Relaxed crystal structures

Li2Fe3O5 (C2/m), relaxed in r2SCAN+U:
{"group": "C2/m", "cell": {"a": 5.151, "b": 14.962, "c": 5.166, "beta": 109.72}, "sites": [["Fe", "2a", 0, 0, 0], ["Fe", "4g", 0, 0.2007, 0], ["Fe", "4g", 0, 0.3986, 0], ["Fe", "2d", 0, 0.5, 0.5], ["Li", "4h", 0, 0.1042, 0.5], ["Li", "4h", 0, 0.298, 0.5], ["O", "4i", 0.7256, 0, 0.2444], ["O", "8j", 0.7457, 0.1993, 0.2273], ["O", "8j", 0.2479, 0.1046, 0.2309]]}
